Relaxed structures from a DFT study of one impact of a neutral 25 eV Cl atom on bare monoclinic HfO2(-111); incident along the normal, on a line that passes 0.80 Å from O 1.2 Å below the top and 1.59 Å from Hf 1.2 Å below the top

They can include metastable forms, forms that only their symmetry keeps from distorting, and reference structures, such as a clean host or a free molecule. Many lattices were held, and may come from another functional. Learned potentials proposed many of the starting structures, and made any amorphous part.

A slab after an impact (1 Cl, 48 Hf and 96 O atoms, net moment 1 μB), relaxed in r2SCAN with the first 27 atoms held:
145
Lattice="11.8704 0 0 -4.9449 11.0328 0 0 0 26" pbc="T T F"
O 7.925 3.174 2
O 2.319 6.852 2
O -3.286 10.529 2
O 10.59 0.416 2.448
O 4.985 4.093 2.448
O -0.62 7.771 2.448
O 4.385 0.5 2.553
O -1.22 4.177 2.553
O 5.045 7.855 2.553
O 8.164 0.628 2.949
Hf 9.442 2.306 2.904
O 2.559 4.306 2.949
Hf 3.837 5.984 2.904
O -3.046 7.983 2.949
Hf -1.768 9.662 2.904
O 1.771 1.988 3.136
O 8.036 5.665 3.136
O 2.431 9.343 3.136
Hf 3.791 2.556 3.16
Hf -1.815 6.234 3.16
Hf 4.451 9.911 3.16
Hf 6.25 0.095 3.445
Hf 0.579 0.316 3.425
Hf 0.645 3.773 3.445
Hf 6.844 3.994 3.425
Hf 6.911 7.45 3.445
Hf 1.239 7.671 3.425
O 5.83 2.095 3.953
O 0.221 5.773 3.953
O 6.493 9.451 3.952
O -0.575 2.206 4.155
O 5.688 5.886 4.157
O 0.083 9.562 4.154
O 8.53 3.07 4.497
O 2.922 6.759 4.494
O -2.681 10.43 4.498
O 3.717 2.879 5.132
O -1.885 6.567 5.138
O 4.383 10.24 5.129
O 6.64 0.15 5.507
O 1.03 3.84 5.51
O 7.297 7.505 5.511
O 0.236 0.267 5.741
O 6.507 3.95 5.724
O 0.897 7.621 5.726
Hf 5.477 2.022 6.064
Hf -0.132 5.703 6.069
Hf 6.145 9.374 6.069
O 4.224 0.411 6.276
Hf -0.279 2.241 6.279
O -1.392 4.094 6.265
Hf 5.982 5.924 6.299
O 4.881 7.764 6.274
Hf 0.389 9.594 6.286
Hf 8.525 3.489 6.493
O 4.035 5.344 6.53
Hf 2.925 7.161 6.493
Hf -2.679 10.835 6.497
O 9.651 1.67 6.573
O -1.554 9.02 6.569
Hf 8.393 0.083 6.77
Hf 2.782 3.77 6.772
Hf -2.825 7.45 6.78
O 1.793 1.815 7.074
O 8.035 5.496 7.098
O 2.453 9.157 7.086
O 7.228 1.919 7.284
O 1.617 5.603 7.305
O -3.973 9.268 7.284
O 4.492 2.892 7.632
O 5.136 10.216 7.625
O -1.127 6.55 7.654
O -0.238 2.644 8.319
O 0.427 9.969 8.33
O 5.969 6.276 8.367
O 8.841 3.563 8.688
O 3.245 7.232 8.713
O -2.347 10.926 8.691
O 2.449 3.687 8.908
O -3.173 7.359 8.921
O 3.1 11.022 8.907
Hf 1.444 1.716 9.192
Hf 7.689 5.405 9.22
Hf 2.127 9.066 9.226
O 0.188 0.136 9.39
Hf 7.567 1.992 9.485
O 6.452 3.829 9.505
Hf 1.947 5.684 9.512
O 0.833 7.509 9.514
Hf -3.65 9.359 9.529
O 5.601 1.41 9.694
Hf 4.5 3.251 9.687
Hf -1.13 6.933 9.698
O 6.266 8.749 9.699
Hf 5.158 10.581 9.685
O -0.008 5.098 9.757
Hf -1.258 3.462 9.867
Hf -0.581 10.817 9.865
Hf 5 7.168 9.957
O 9.61 1.546 10.209
O -1.575 8.924 10.199
O 3.955 5.227 10.309
O 9.456 5.311 10.444
O 3.194 1.651 10.452
O 3.868 8.999 10.489
O 0.518 2.615 10.805
O 1.173 9.979 10.828
O 6.778 6.343 10.858
O 7.547 2.295 11.489
O 1.902 6.059 11.533
O -3.649 9.631 11.537
O 4.783 3.268 11.804
O 5.515 10.638 11.763
O -1.118 7.014 11.92
O 10.278 3.356 11.98
O -0.935 10.734 12.011
O 4.625 7.027 12.108
Hf 9.285 1.465 12.54
Hf 3.563 1.706 12.51
Hf -1.993 5.268 12.537
Hf 3.606 5.145 12.564
Hf -1.899 8.997 12.585
Hf 4.332 9.115 12.679
Hf 0.46 2.9 12.776
O 7.888 4.821 12.763
Hf 6.58 6.454 12.838
Hf 1.16 10.28 12.789
O 3.133 10.866 12.807
O 2.469 3.475 12.907
O 1.648 1.153 12.965
O 2.368 8.532 13.014
Hf 6.64 3.102 13.065
Hf 1.061 6.87 13.136
O 6.385 8.456 13.192
Hf -4.666 10.51 13.196
O 5.445 1.295 13.411
O -0.119 4.958 13.372
O 11.12 1.44 13.53
O -0.044 8.768 13.538
O 5.455 4.964 13.6
O 8.208 2.349 13.965
O 2.55 6.007 14.021
O -2.994 9.753 14.001
Cl -2.96 6.914 14.264
O 5.385 9.961 14.314
